Relaxed point defects in Cu2BeSnS4 (I-4)

Each is one defect in a periodic cell, named by the atoms that it adds and removes. Nearby atoms may have rearranged, and its site needn't be the most stable one. Unless it was free, the lattice is the bulk crystal's, which may come from another functional.

One S vacancy (Be6Cu12S23Sn6, charge -2), loosely relaxed in r2SCAN:
47
Lattice="2.6525 -7.9575 -5.2193 2.6525 7.9575 -5.2193 7.9575 -2.6525 5.2193" pbc="T T T"
Cu 5.369 -2.675 -7.795
Cu 5.025 2.839 -7.629
S 4.128 -4.002 -6.41
S 6.535 -1.269 -6.444
S 4.098 1.253 -6.378
Be 5.638 -5.01 -5.536
Cu 7.965 -2.632 -5.279
Be 5.325 -0.084 -5.256
S 9.299 -1.211 -4.056
S 6.624 1.16 -4.098
S 4.025 4.134 -4.065
S 11.84 -4.232 -3.965
S 6.643 -4.112 -4.007
S 3.964 -1.204 -4.029
Sn 5.005 -7.585 -2.935
Sn 5.399 2.681 -2.685
Cu 7.94 -5.383 -2.557
Sn 5.247 -2.673 -2.589
Sn 10.567 -2.668 -2.61
Cu 2.61 -0.04 -2.586
Cu 7.949 0.001 -2.629
Cu 8.052 5.197 -2.615
S 9.153 -9.353 -1.199
S 6.735 -6.742 -1.219
S 9.106 -3.965 -1.181
S 6.738 -1.34 -1.223
S 9.096 1.314 -1.188
S 3.932 1.395 -1.216
S 3.763 -3.911 -1.148
S 6.793 3.929 -1.149
S 1.732 -0.838 -0.66
Cu 10.287 4.997 -0.188
Be 7.951 -7.993 -0.08
Cu 5.306 -5.348 -0.085
Cu 10.551 -5.297 0.026
Be 7.859 -2.691 -0.001
Cu 10.587 0.019 -0.026
Be 7.929 2.52 -0.01
Cu 5.278 -0.066 0.08
Be 2.732 -2.442 0.159
S 9.38 -6.985 0.988
S 6.612 -3.897 1.093
S 9.261 -1.512 1.169
S 6.635 1.398 1.238
S 4.007 -1.428 1.416
Sn 7.965 -0.088 2.63
Sn 8.255 -5.215 2.677

One Be vacancy (Be5Cu12S24Sn6, charge -2), relaxed in r2SCAN:
47
Lattice="2.6525 -7.9575 -5.2193 2.6525 7.9575 -5.2193 7.9575 -2.6525 5.2193" pbc="T T T"
Cu 5.303 0.01 -10.398
Cu 5.344 -2.659 -7.808
Sn 7.915 -0.081 -7.809
Cu 5.256 2.641 -7.833
S 4.118 -4.005 -6.406
S 6.494 -1.315 -6.416
S 4.087 1.336 -6.407
Cu 7.915 -2.646 -5.269
Be 5.325 -5.316 -5.225
Cu 2.675 -2.651 -5.188
Be 10.565 0.005 -5.236
Be 5.31 5.272 -5.226
Cu 7.967 2.627 -5.148
S 9.271 -1.19 -4.066
S 4.018 -6.494 -4.034
S 6.601 -4.11 -4.03
S 11.897 -4.106 -4.004
S 3.977 -1.213 -4.032
S 6.625 1.192 -4.029
S 4.015 4.1 -4.028
Cu 7.961 -5.297 -2.605
Sn 5.233 -2.631 -2.635
Sn 10.637 -2.557 -2.587
Cu 2.662 -0.046 -2.62
Cu 7.95 0.038 -2.613
Sn 5.385 2.622 -2.648
Sn 10.614 2.637 -2.601
S 9.143 -9.262 -1.18
S 6.757 -6.657 -1.217
S 3.843 -4.004 -1.167
S 9.166 -3.948 -1.203
S 6.779 -1.365 -1.206
S 1.453 -1.348 -1.163
S 3.854 1.356 -1.209
S 9.135 1.364 -1.16
S 6.775 3.983 -1.161
Be 7.97 -2.661 -0.027
Cu 5.327 0.003 -0.034
Cu 10.62 0.006 -0.043
Be 7.959 2.687 0.006
S 3.98 -1.467 1.145
S 9.245 -6.77 1.151
S 6.674 -3.84 1.179
S 9.272 -1.459 1.174
S 6.655 1.461 1.177
Cu 5.307 -2.65 2.597
Sn 7.966 -0.004 2.603

One Be vacancy (Be5Cu12S24Sn6, charge -1, atomic moments summing to 0.9 μB), loosely relaxed in r2SCAN:
47
Lattice="2.6525 -7.9575 -5.2193 2.6525 7.9575 -5.2193 7.9575 -2.6525 5.2193" pbc="T T T"
Cu 5.309 0.013 -10.4
Cu 5.267 2.664 -7.852
Cu 5.336 -2.676 -7.836
Sn 7.92 -0.065 -7.809
S 4.114 -4 -6.403
S 6.493 -1.349 -6.439
S 4.101 1.37 -6.425
Cu 7.915 -2.656 -5.267
Be 5.326 -5.314 -5.221
Cu 2.673 -2.651 -5.177
Be 10.566 -0.001 -5.231
Cu 7.958 2.635 -5.168
Be 5.313 5.28 -5.219
S 9.269 -1.198 -4.058
S 4.016 -6.49 -4.033
S 6.603 -4.108 -4.024
S 11.9 -4.107 -4.012
S 3.984 -1.205 -4.042
S 6.637 1.201 -4.032
S 4.018 4.088 -4.033
Cu 7.959 -5.296 -2.605
Sn 5.232 -2.619 -2.643
Sn 10.638 -2.578 -2.579
Cu 2.663 -0.051 -2.626
Cu 7.953 0.039 -2.622
Sn 5.383 2.608 -2.634
Sn 10.613 2.647 -2.599
S 9.144 -9.264 -1.175
S 6.758 -6.653 -1.21
S 3.848 -3.988 -1.169
S 9.162 -3.957 -1.193
S 6.783 -1.361 -1.208
S 1.457 -1.34 -1.159
S 3.85 1.347 -1.204
S 9.138 1.359 -1.159
S 6.777 3.986 -1.165
Be 7.968 -2.66 -0.016
Cu 5.323 -0.012 -0.037
Cu 10.614 -0.008 -0.03
Be 7.952 2.681 0.016
S 9.241 -6.763 1.154
S 6.667 -3.841 1.176
S 3.979 -1.465 1.158
S 9.266 -1.458 1.185
S 6.645 1.459 1.175
Cu 5.314 -2.654 2.595
Sn 7.957 0.002 2.613

One Sn vacancy (Be6Cu12S24Sn5, charge -4), relaxed in r2SCAN:
47
Lattice="2.6525 -7.9575 -5.2193 2.6525 7.9575 -5.2193 7.9575 -2.6525 5.2193" pbc="T T T"
Cu 5.426 -2.758 -7.875
Sn 7.96 -0.061 -7.826
Cu 5.283 2.663 -7.806
S 4.134 -3.992 -6.378
S 6.505 -1.357 -6.409
S 4.102 1.295 -6.386
Be 5.357 -5.418 -5.273
Cu 8.046 -2.733 -5.291
Cu 2.67 -2.638 -5.212
Be 5.437 0.041 -5.175
Be 10.596 -0.011 -5.236
Cu 7.882 2.615 -5.174
Cu 2.719 2.724 -5.179
Be 5.183 5.279 -5.165
Cu 2.648 7.932 -5.201
S 3.976 -6.507 -3.993
S 11.962 -4.184 -4.002
S 6.604 -4.098 -4.047
S 4.011 -1.17 -4.047
S 9.291 -1.168 -4.031
S 6.517 1.245 -4.028
S 4.105 4.062 -4.033
Sn 10.666 -2.639 -2.674
Cu 7.83 0.058 -2.674
Cu 7.959 -5.305 -2.626
Sn 5.288 -2.651 -2.614
Cu 2.735 0.112 -2.567
Sn 10.554 2.665 -2.569
Cu 7.865 5.192 -2.554
S 1.474 -1.292 -1.251
S 9.143 -9.284 -1.2
S 6.772 -6.655 -1.202
S 3.82 -3.932 -1.177
S 9.162 -3.932 -1.214
S 6.754 -1.335 -1.177
S 9.113 1.309 -1.201
S 3.89 1.466 -1.22
S 6.727 3.832 -1.209
Be 7.922 2.728 -0.076
Be 7.952 -2.637 -0.016
Cu 5.22 0.087 -0.042
S 9.239 -6.751 1.187
S 6.645 -3.843 1.152
S 3.974 -1.477 1.18
S 9.271 -1.445 1.158
S 6.664 1.447 1.18
Sn 7.987 0.019 2.614

One Sn vacancy (Be6Cu12S24Sn5, charge -3, atomic moments summing to 0.8 μB), relaxed in r2SCAN:
47
Lattice="2.6525 -7.9575 -5.2193 2.6525 7.9575 -5.2193 7.9575 -2.6525 5.2193" pbc="T T T"
Cu 5.304 -0.016 -10.424
Cu 5.427 -2.774 -7.884
Sn 7.959 -0.049 -7.83
Cu 5.289 2.657 -7.818
S 4.13 -3.995 -6.38
S 6.51 -1.35 -6.404
S 4.099 1.298 -6.397
Be 5.365 -5.405 -5.268
Cu 8.058 -2.735 -5.301
Cu 2.666 -2.645 -5.206
Be 5.41 0.042 -5.18
Be 10.593 -0.014 -5.232
Cu 7.886 2.608 -5.184
Cu 2.704 2.728 -5.178
Be 5.224 5.274 -5.18
S 3.986 -6.504 -4.003
S 11.97 -4.171 -3.999
S 6.613 -4.095 -4.048
S 4.001 -1.167 -4.04
S 9.278 -1.174 -4.023
S 6.522 1.252 -4.035
S 4.094 4.057 -4.049
Sn 10.648 -2.646 -2.655
Cu 7.847 0.085 -2.679
Cu 7.953 -5.31 -2.621
Sn 5.297 -2.644 -2.623
Sn 10.573 2.671 -2.579
Cu 7.84 5.194 -2.563
Cu 2.727 0.124 -2.545
S 9.135 -9.289 -1.198
S 6.768 -6.655 -1.194
S 3.833 -3.938 -1.192
S 9.154 -3.942 -1.203
S 1.484 -1.298 -1.229
S 6.759 -1.333 -1.182
S 9.126 1.324 -1.194
S 3.901 1.464 -1.221
S 6.73 3.821 -1.21
Cu 5.225 0.075 -0.056
Be 7.918 2.719 -0.055
Be 7.945 -2.641 -0.009
S 9.238 -6.758 1.187
S 6.638 -3.847 1.162
S 3.975 -1.469 1.176
S 9.265 -1.449 1.167
S 6.658 1.447 1.182
Sn 7.969 0.015 2.62

One interstitial S atom (Be6Cu12S25Sn6, charge -2), loosely relaxed in r2SCAN:
49
Lattice="2.6525 -7.9575 -5.2193 2.6525 7.9575 -5.2193 7.9575 -2.6525 5.2193" pbc="T T T"
Cu 5.352 -2.607 -7.838
Cu 5.299 2.391 -7.822
S 4.124 -3.974 -6.423
S 6.599 -1.318 -6.418
S 4.045 1.1 -6.446
Be 5.315 -0.07 -5.268
Be 5.145 5.047 -5.337
Be 5.304 -5.245 -5.184
Cu 7.985 -2.671 -5.156
Be 10.631 -0.116 -5.069
Cu 7.775 2.767 -4.986
S 12.44 -3.879 -4.256
S 3.888 3.935 -4.072
S 4.185 -6.521 -3.973
S 3.935 -1.169 -4.046
S 6.538 1.107 -3.952
S 6.611 -4.078 -3.948
S 9.399 -1.38 -3.892
S 9.999 -5.55 -3.81
S 7.831 -7.201 -3.416
Sn 10.672 -3.129 -2.697
Cu 2.531 0.145 -2.718
Sn 5.643 -8.011 -2.584
Sn 5.197 -2.664 -2.605
Cu 7.972 -0.118 -2.613
Sn 5.305 2.648 -2.577
Cu 7.56 -5.332 -2.136
S 1.534 -1.441 -1.352
S 9.216 1.329 -1.288
S 3.779 -4.134 -1.245
S 6.673 -1.328 -1.184
S 3.745 1.384 -1.239
S 6.802 3.999 -1.219
S 9.204 -9.28 -1.126
S 8.987 -3.979 -1.039
S 6.58 -6.715 -0.611
Cu 4.945 -0.275 -0.168
Cu 0.38 0.205 -0.239
Be 8.445 2.906 -0.161
Cu 10.584 -0.175 -0.082
Cu 10.599 -5.32 -0.022
Be 7.857 -2.598 0.047
S 3.736 -1.837 1.029
S 9.377 -6.895 1.211
S 9.05 -1.306 1.184
S 6.599 -3.778 1.261
Sn 7.999 -5.361 2.455
Cu 5.247 -2.542 2.644
Sn 7.645 0.265 2.551

One interstitial S atom (Be6Cu12S25Sn6, charge -1, atomic moments summing to 0.8 μB), loosely relaxed in r2SCAN:
49
Lattice="2.6525 -7.9575 -5.2193 2.6525 7.9575 -5.2193 7.9575 -2.6525 5.2193" pbc="T T T"
Cu 5.347 -2.619 -7.82
Cu 5.304 2.446 -7.842
S 6.596 -1.277 -6.456
S 4.129 -3.978 -6.388
S 4.055 1.168 -6.425
Be 5.326 -0.055 -5.276
Be 5.14 5.052 -5.322
Be 5.322 -5.268 -5.216
Cu 7.946 -2.621 -5.17
Be 10.618 -0.083 -5.089
Cu 7.84 2.68 -5.045
S 12.359 -3.904 -4.219
S 3.977 -1.186 -4.051
S 3.877 3.947 -4.064
S 4.176 -6.515 -3.991
S 6.63 -4.101 -4.003
S 6.561 1.11 -3.979
S 9.355 -1.317 -3.913
S 8.001 -7.33 -3.597
S 10.004 -5.417 -3.529
Sn 10.666 -2.979 -2.652
Cu 2.544 0.064 -2.735
Sn 10.589 2.596 -2.679
Sn 5.631 -7.992 -2.638
Sn 5.216 -2.711 -2.625
Cu 7.951 -0.081 -2.592
Sn 5.294 2.628 -2.602
Cu 7.89 5.376 -2.528
Cu 7.903 -5.374 -2.404
S 1.518 -1.45 -1.323
S 3.731 1.353 -1.28
S 3.797 -4.123 -1.225
S 6.68 -1.375 -1.216
S 9.126 1.341 -1.202
S 6.733 3.986 -1.179
S 9.18 -9.303 -1.078
S 9.027 -3.9 -0.981
S 6.686 -6.645 -0.821
Cu 4.897 -0.362 -0.299
Cu 0.345 0.154 -0.183
Be 8.253 2.914 -0.102
Cu 10.601 -5.313 0.012
Cu 10.544 -0.159 -0.047
Be 7.827 -2.602 0.093
S 3.75 -1.835 1.064
S 9.325 -6.848 1.23
S 9.048 -1.33 1.221
S 6.566 -3.813 1.271
Sn 7.689 0.195 2.622

One interstitial Cu atom (Be6Cu13S24Sn6, charge +1), relaxed in r2SCAN:
49
Lattice="2.6525 -7.9575 -5.2193 2.6525 7.9575 -5.2193 7.9575 -2.6525 5.2193" pbc="T T T"
Cu 5.307 -2.661 -7.849
Sn 7.797 -0.007 -7.842
S 4.167 -3.968 -6.371
S 6.475 -1.361 -6.376
S 4.14 1.299 -6.428
Be 5.267 5.253 -5.3
Be 5.354 -5.311 -5.234
Cu 2.671 -2.65 -5.208
Cu 7.97 -2.686 -5.208
Be 5.299 -0.015 -5.23
Be 10.608 -0.012 -5.194
Cu 2.69 2.641 -5.234
Cu 7.889 2.716 -5.166
Cu 2.731 7.886 -5.205
S 3.971 -6.465 -4.088
S 11.935 -4.117 -4.062
S 4.008 4.106 -4.05
S 6.647 -4.146 -4.031
S 4.021 -1.21 -4.041
S 9.308 -1.211 -4.045
S 6.623 1.163 -4.046
Cu 7.943 -7.97 -2.73
Cu 7.977 -5.361 -2.618
Cu 2.637 -5.289 -2.641
Sn 5.331 -2.663 -2.626
Sn 10.624 -2.67 -2.617
Cu 2.7 -0.015 -2.615
Cu 7.964 -0.021 -2.61
Sn 5.33 2.65 -2.632
S 9.206 -9.253 -1.19
S 6.711 -6.668 -1.17
S 3.839 -3.97 -1.222
S 9.159 -3.995 -1.202
S 1.482 -1.358 -1.231
S 6.79 -1.361 -1.189
S 3.874 1.336 -1.193
S 9.168 1.325 -1.202
S 6.783 3.97 -1.201
Be 8.014 2.68 -0.079
Be 7.972 -2.684 -0.032
Cu 5.341 -0.011 -0.026
S 9.332 -1.514 1.132
S 9.261 -6.762 1.156
S 6.646 -3.837 1.158
S 3.891 -1.458 1.161
S 6.75 1.434 1.176
Sn 7.951 -5.315 2.582
Cu 5.307 -2.631 2.585
Sn 8.148 -0.023 2.594

One interstitial Be atom (Be7Cu12S24Sn6, charge +2), loosely relaxed in r2SCAN:
49
Lattice="2.6525 -7.9575 -5.2193 2.6525 7.9575 -5.2193 7.9575 -2.6525 5.2193" pbc="T T T"
Cu 5.339 -2.621 -7.801
Sn 7.967 -0.014 -7.816
S 6.508 -1.287 -6.373
S 4.112 1.361 -6.373
S 4.206 -3.956 -6.349
Cu 2.684 -7.936 -5.193
Be 5.35 -5.32 -5.186
Cu 2.69 -2.668 -5.185
Cu 7.993 -2.603 -5.184
Be 5.322 0.04 -5.231
Be 10.593 -0.02 -5.182
Cu 2.673 2.726 -5.198
S 3.977 -1.138 -4.057
S 4.032 -6.496 -4.03
S 6.663 -4.093 -4.05
S 11.952 -4.079 -3.995
S 9.294 -1.159 -3.969
S 6.623 1.208 -4.025
S 4.022 4.157 -4.017
Sn 5.213 -2.701 -2.7
Cu 2.706 -5.318 -2.587
Sn 10.633 -2.627 -2.581
Sn 5.34 2.692 -2.607
Cu 7.835 -5.221 -2.507
Cu 2.747 -0.016 -2.536
Cu 7.938 0.044 -2.542
S 6.801 -6.68 -1.177
S 3.865 -3.969 -1.155
S 9.185 -4.004 -1.178
S 6.776 -1.413 -1.202
S 1.476 -1.304 -1.184
S 3.878 1.365 -1.179
S 9.167 1.448 -1.188
S 6.77 4.012 -1.158
S 9.099 -9.325 -1.122
Be 7.986 0.018 -0.094
Cu 5.333 -5.338 -0.014
Be 7.929 -2.767 -0.027
Be 2.675 -2.633 -0.006
Cu 5.306 -0.023 -0.021
Be 8.006 2.787 0.004
S 9.145 -1.344 1.128
S 6.801 1.349 1.125
S 9.324 -6.82 1.17
S 6.642 -3.875 1.186
S 3.985 -1.464 1.183
Sn 8.088 -5.272 2.52
Cu 5.317 -2.66 2.597
Sn 7.961 0.001 2.868

One interstitial Sn atom (Be6Cu12S24Sn7, charge +4), loosely relaxed in r2SCAN:
49
Lattice="2.6525 -7.9575 -5.2193 2.6525 7.9575 -5.2193 7.9575 -2.6525 5.2193" pbc="T T T"
Sn 7.885 0.08 -7.781
Cu 5.241 2.64 -7.813
Cu 5.412 -2.495 -7.732
S 4.046 1.342 -6.358
S 6.5 -1.224 -6.306
S 4.131 -3.914 -6.22
Be 5.298 -5.329 -5.185
Be 5.248 0.036 -5.178
Be 10.535 -0.021 -5.205
Cu 7.896 2.631 -5.222
Cu 2.628 -2.631 -5.127
Cu 7.861 -2.631 -5.115
S 3.931 -6.48 -4.025
S 6.597 -4.149 -3.992
S 11.887 -4.109 -4.047
S 3.956 -1.17 -4.014
S 9.24 -1.19 -4
S 6.584 1.189 -4.017
S 4.002 4.11 -4.002
Cu 7.897 -5.388 -2.617
Sn 5.213 -2.708 -2.63
Sn 10.561 -2.62 -2.594
Cu 2.596 -0.039 -2.595
Cu 7.899 -0.005 -2.614
Sn 5.267 2.581 -2.585
Cu 7.802 5.182 -2.582
S 9.173 -4.08 -1.248
S 3.794 -4 -1.167
S 1.421 -1.369 -1.17
S 6.764 -1.404 -1.231
S 3.792 1.292 -1.156
S 9.06 1.375 -1.222
S 6.596 4.006 -1.155
S 6.746 -6.642 -1.145
S 9.098 -9.347 -1.036
Be 7.953 -2.832 -0.197
Be 7.889 2.777 -0.165
Be 2.624 -2.675 -0.067
Cu 10.511 -0.055 0.042
Cu 0.035 -0.012 0.014
Cu 5.299 -0.006 -0.001
S 9.25 -6.805 1.169
S 6.62 -3.891 1.153
S 9.178 -1.638 1.171
S 3.856 -1.452 1.205
S 6.666 1.548 1.192
Sn 6.805 -1.061 1.838
Sn 9.09 1.056 1.887
Sn 7.988 -5.352 2.594

One interstitial Sn atom (Be6Cu12S24Sn7, charge +2), relaxed in r2SCAN:
49
Lattice="2.6525 -7.9575 -5.2193 2.6525 7.9575 -5.2193 7.9575 -2.6525 5.2193" pbc="T T T"
Cu 5.258 -2.562 -7.75
S 4.082 -3.938 -6.354
S 6.525 -1.26 -6.389
S 4.154 1.302 -6.446
Cu 7.865 2.585 -5.278
Cu 2.655 -7.881 -5.212
Be 5.265 -5.252 -5.186
Cu 7.927 -2.602 -5.169
Be 5.332 -0.008 -5.237
Be 10.553 0.043 -5.221
Cu 2.728 0.97 -4.851
S 4 -1.197 -4.073
S 3.952 -6.428 -4.007
S 6.613 -4.091 -4.044
S 11.934 -4.046 -4.045
S 9.262 -1.137 -4.029
S 6.583 1.186 -4.037
S 4.378 4.44 -3.832
Sn 5.305 -7.903 -2.64
Cu 7.939 -5.314 -2.636
Cu 2.634 -5.161 -2.622
Sn 5.326 -2.642 -2.616
Sn 10.538 -2.634 -2.642
Cu 7.928 0.01 -2.606
Cu 2.785 -0.072 -2.526
Sn 5.411 2.64 -2.515
S 9.031 1.603 -1.392
S 6.747 -6.618 -1.199
S 9.09 -3.951 -1.2
S 3.845 -3.91 -1.189
S 6.746 -1.299 -1.19
S 3.803 1.424 -1.192
S 6.743 4.11 -1.159
S 9.09 -9.229 -1.139
S 1.474 -1.305 -1.106
Be 7.735 -2.752 -0.052
Cu 5.364 0.151 -0.069
Cu 10.555 -5.273 -0.008
Be 2.84 -2.49 -0.049
Be 7.904 2.835 -0.033
Sn 10.116 0.785 0.765
S 6.434 -3.905 1.124
S 4.071 -1.285 1.146
S 6.659 1.558 1.138
S 9.229 -6.725 1.169
S 8.85 -1.938 1.518
Sn 8.023 -5.105 2.487
Cu 5.288 -2.572 2.587
Sn 7.86 0.068 2.67

One interstitial Sn atom (Be6Cu12S24Sn7, charge +3, atomic moments summing to 0.8 μB), loosely relaxed in r2SCAN:
49
Lattice="2.6525 -7.9575 -5.2193 2.6525 7.9575 -5.2193 7.9575 -2.6525 5.2193" pbc="T T T"
Sn 7.901 0.067 -7.786
Cu 5.269 2.648 -7.826
Cu 5.424 -2.512 -7.722
S 4.071 1.334 -6.386
S 6.51 -1.228 -6.304
S 4.13 -3.92 -6.215
Be 5.293 -5.322 -5.189
Be 5.251 0.033 -5.189
Be 10.534 -0.031 -5.187
Cu 7.902 2.63 -5.231
Cu 2.686 7.931 -5.184
Cu 2.624 -2.642 -5.13
Cu 7.86 -2.633 -5.101
S 3.951 -6.489 -4.026
S 6.587 -4.151 -3.985
S 11.887 -4.121 -4.038
S 3.958 -1.173 -4.022
S 9.235 -1.194 -3.984
S 6.574 1.197 -4.023
S 4.009 4.113 -4.015
Cu 7.897 -5.362 -2.605
Sn 5.219 -2.698 -2.628
Sn 10.564 -2.628 -2.593
Cu 2.608 -0.038 -2.596
Cu 7.887 -0.002 -2.619
Sn 5.255 2.583 -2.586
Cu 7.792 5.183 -2.571
S 9.174 -4.072 -1.231
S 3.801 -3.99 -1.172
S 1.417 -1.368 -1.178
S 6.762 -1.405 -1.239
S 3.781 1.3 -1.163
S 9.054 1.386 -1.238
S 6.583 4.005 -1.156
S 6.756 -6.65 -1.148
S 9.065 -9.388 -0.979
Be 7.958 -2.812 -0.173
Be 2.623 -2.668 -0.069
Be 7.869 2.771 -0.149
Cu 5.293 -0.008 -0.011
Cu 10.536 -0.046 0.006
S 9.221 -1.662 1.139
S 9.244 -6.805 1.178
S 6.609 -3.884 1.155
S 3.852 -1.457 1.198
S 6.629 1.593 1.16
Sn 6.812 -1.042 1.882
Sn 9.078 1.041 1.874
Sn 7.977 -5.34 2.585

One interstitial Sn atom (Be6Cu12S24Sn7, charge +1, atomic moments summing to 0.7 μB), relaxed in r2SCAN:
49
Lattice="2.6525 -7.9575 -5.2193 2.6525 7.9575 -5.2193 7.9575 -2.6525 5.2193" pbc="T T T"
Cu 5.243 -2.565 -7.745
S 4.188 1.22 -6.491
S 6.541 -1.275 -6.377
S 4.092 -3.881 -6.279
Cu 7.836 2.584 -5.282
Be 5.259 -5.207 -5.181
Cu 7.944 -2.608 -5.16
Be 5.343 -0.028 -5.231
Cu 2.759 0.925 -4.85
S 11.932 -4.059 -4.065
S 3.963 -6.422 -4.004
S 6.62 -4.083 -4.025
S 4.003 -1.174 -4.044
S 9.295 -1.138 -4.026
S 6.567 1.189 -4.024
S 4.353 4.483 -3.798
Sn 10.537 -2.678 -2.651
Sn 5.3 -7.916 -2.642
Cu 7.863 -5.336 -2.595
Cu 2.622 -5.181 -2.62
Sn 5.325 -2.634 -2.611
Cu 7.935 0.008 -2.61
Cu 2.788 -0.067 -2.479
Sn 5.397 2.678 -2.517
S 8.994 1.613 -1.366
S 9.162 -9.156 -1.203
S 6.719 -6.641 -1.171
S 9.079 -3.998 -1.232
S 3.824 -3.909 -1.189
S 6.76 -1.31 -1.181
S 3.788 1.459 -1.197
S 6.765 4.143 -1.186
S 1.47 -1.306 -1.077
Be 7.759 -2.794 -0.065
Cu 5.361 0.158 -0.09
Cu 10.597 -10.505 -0.001
Be 7.94 -7.926 -0.023
Cu 10.54 -5.243 0.032
Be 2.825 -2.498 -0.025
Be 7.854 2.835 -0.017
Sn 10.143 0.668 0.71
S 6.412 -3.918 1.116
S 4.074 -1.273 1.13
S 6.568 1.622 1.123
S 9.218 -6.71 1.192
S 8.873 -2.069 1.496
Sn 8.002 -5.09 2.508
Sn 7.978 0.145 2.549
Cu 5.326 -2.521 2.577

S in place of one Cu atom (Be6Cu11S25Sn6, charge +1), relaxed in r2SCAN:
48
Lattice="2.6525 -7.9575 -5.2193 2.6525 7.9575 -5.2193 7.9575 -2.6525 5.2193" pbc="T T T"
Cu 5.289 -2.667 -7.854
Sn 7.916 -0.108 -7.808
Cu 5.252 2.645 -7.834
S 4.107 -3.955 -6.402
S 6.462 -1.367 -6.392
S 4.103 1.271 -6.419
Be 5.361 -5.225 -5.317
Cu 7.959 -2.67 -5.221
Be 5.304 -0.014 -5.232
Cu 2.655 2.609 -5.215
Be 5.374 5.167 -5.194
Be 10.446 0.091 -5.099
Cu 7.981 2.636 -5.15
S 3.974 -6.387 -4.137
S 4.024 -1.232 -4.081
S 11.825 -4.2 -3.991
S 6.617 -4.127 -4.041
S 9.24 -1.204 -3.978
S 6.606 1.16 -4.019
S 4.003 4.076 -4.032
Cu 2.762 -0.001 -2.681
Cu 7.953 -5.313 -2.605
Sn 5.313 -2.663 -2.611
Sn 10.58 -2.719 -2.609
Sn 5.33 2.646 -2.604
Cu 7.916 -0.007 -2.538
Sn 10.609 2.645 -2.509
S 1.75 -1.507 -1.281
S 8.953 -9.029 -1.2
S 6.687 -6.628 -1.218
S 3.893 -4.069 -1.206
S 9.099 -3.983 -1.157
S 3.846 1.354 -1.197
S 6.78 3.963 -1.172
S 6.743 -1.37 -1.145
S 9.126 1.321 -1.133
S 0.286 0.557 -0.443
Cu 10.58 -5.315 0.003
Be 7.94 -2.68 0.026
Cu 5.283 -0.008 -0.015
Be 7.907 2.625 0.046
S 9.205 -6.742 1.201
S 3.977 -1.482 1.18
S 9.274 -1.497 1.188
S 6.594 1.429 1.18
S 6.643 -3.842 1.269
Sn 8.011 0.044 2.569
Cu 5.325 -2.578 2.651

S in place of one Be atom (Be5Cu12S25Sn6, charge +2), loosely relaxed in r2SCAN:
48
Lattice="2.6525 -7.9575 -5.2193 2.6525 7.9575 -5.2193 7.9575 -2.6525 5.2193" pbc="T T T"
Cu 5.314 -2.73 -7.869
S 6.73 -1.61 -6.54
S 3.884 1.596 -6.525
S 4.101 -3.987 -6.386
S 5.072 -0.31 -5.757
Be 5.287 -5.315 -5.232
Be 10.57 -0.002 -5.235
Cu 7.943 2.674 -5.172
Cu 8.054 -2.776 -5.12
S 9.24 -1.174 -4.053
S 3.985 -6.509 -4.031
S 6.595 -4.139 -4.032
S 11.938 -4.086 -4.003
S 4.05 4.092 -4.044
S 3.848 -1.299 -3.933
S 6.774 1.276 -3.917
Sn 5.392 -7.949 -2.666
Cu 2.677 -5.28 -2.635
Cu 7.959 -5.285 -2.587
Sn 5.35 -2.668 -2.57
Sn 10.546 -2.635 -2.641
Cu 2.642 0.016 -2.565
Sn 5.371 2.651 -2.576
Sn 10.605 2.655 -2.599
Cu 7.974 0.026 -2.537
S 9.116 -9.27 -1.171
S 6.758 -6.628 -1.184
S 3.845 -3.973 -1.18
S 9.161 -3.961 -1.161
S 1.46 -1.324 -1.171
S 6.804 -1.332 -1.156
S 3.861 1.351 -1.178
S 6.829 3.977 -1.154
S 9.131 1.391 -1.138
Cu 10.602 -10.588 -0.009
Be 7.98 -2.651 0.022
Be 2.676 -2.641 -0.018
Cu 5.356 0.033 -0.009
Be 7.966 2.684 0.047
Cu 10.563 -5.362 0.054
Cu 10.537 0.097 0.082
S 4.017 -1.461 1.132
S 9.218 -6.787 1.177
S 6.665 -3.826 1.187
S 9.259 -1.431 1.216
S 6.649 1.486 1.206
Cu 5.311 -2.652 2.594
Sn 7.917 0.01 2.641

S in place of one Be atom (Be5Cu12S25Sn6, charge -2), loosely relaxed in r2SCAN:
48
Lattice="2.6525 -7.9575 -5.2193 2.6525 7.9575 -5.2193 7.9575 -2.6525 5.2193" pbc="T T T"
Cu 5.356 -2.67 -7.904
S 6.704 -1.414 -6.584
S 4.121 -3.906 -6.401
S 4.114 1.387 -6.431
Cu 7.976 -2.758 -5.274
Cu 2.694 2.69 -5.261
Be 5.343 -5.249 -5.24
Be 10.511 -0.05 -5.243
Cu 13.207 -2.555 -5.123
S 4.982 -1.166 -4.688
S 4.052 -6.449 -4.055
S 9.235 -1.237 -4.083
S 4.084 4.111 -4.072
S 6.675 -4.181 -4.036
S 11.895 -4.08 -3.995
S 6.811 1.334 -4.038
S 3.163 -1.52 -3.568
Sn 5.388 -7.979 -2.688
Sn 5.335 -2.576 -2.743
Sn 5.438 2.645 -2.683
Cu 2.681 -5.27 -2.6
Cu 8.012 -5.318 -2.601
Sn 10.651 -2.526 -2.587
Cu 8.01 0.058 -2.622
Cu 2.394 0.194 -2.38
S 9.132 -9.249 -1.196
S 6.799 -6.639 -1.22
S 3.945 -3.963 -1.208
S 9.135 -3.878 -1.231
S 6.815 -1.307 -1.238
S 3.87 1.425 -1.228
S 9.178 1.388 -1.168
S 6.846 3.99 -1.212
S 1.358 -1.342 -1.021
Cu 10.318 -5.454 -0.124
Cu 5.383 0.077 -0.105
Cu 5.431 -5.199 0.007
Be 2.737 -2.665 -0.041
Be 7.994 -2.572 -0.025
Be 7.998 2.707 -0.02
S 4.079 -1.426 1.054
S 6.678 1.508 1.147
S 9.154 -6.896 1.178
S 6.757 -3.776 1.176
S 9.255 -1.338 1.188
Cu 5.336 -2.62 2.542
Sn 7.998 -5.299 2.609
Sn 7.943 0.08 2.638
